Relaxed point defects in Zr4N5 (C2/m)

Each is one defect in a periodic cell, named by the atoms that it adds and removes. Nearby atoms may have rearranged, and its site needn't be the most stable one. Unless it was free, the lattice is the bulk crystal's, which may come from another functional.

One interstitial He atom (HeN10Zr8), relaxed in r2SCAN with the lattice free:
19
Lattice="-5.3928 1.6133 0.1607 -5.3919 -4.837 0.1596 1.267 -1.6116 6.8443" pbc="T T T"
N -1.886 -1.702 0.881
N -7.285 -3.312 1.038
Zr -3.292 -3.32 1.333
Zr -3.294 -0.083 1.337
N -4.578 -4.928 2.258
N -4.561 -1.696 2.306
Zr -6.099 -3.312 2.812
Zr -6.105 -0.084 2.806
N -2.108 -0.088 3.482
N -7.5 -1.7 3.641
Zr -3.509 -1.701 4.311
Zr -8.895 -3.315 4.477
N -5.047 -3.317 4.817
N -5.03 -0.085 4.865
Zr -6.314 -4.93 5.785
Zr -6.315 -1.693 5.79
N -2.323 -1.701 6.084
N -7.721 -3.311 6.242
He -4.171 -3.312 6.984
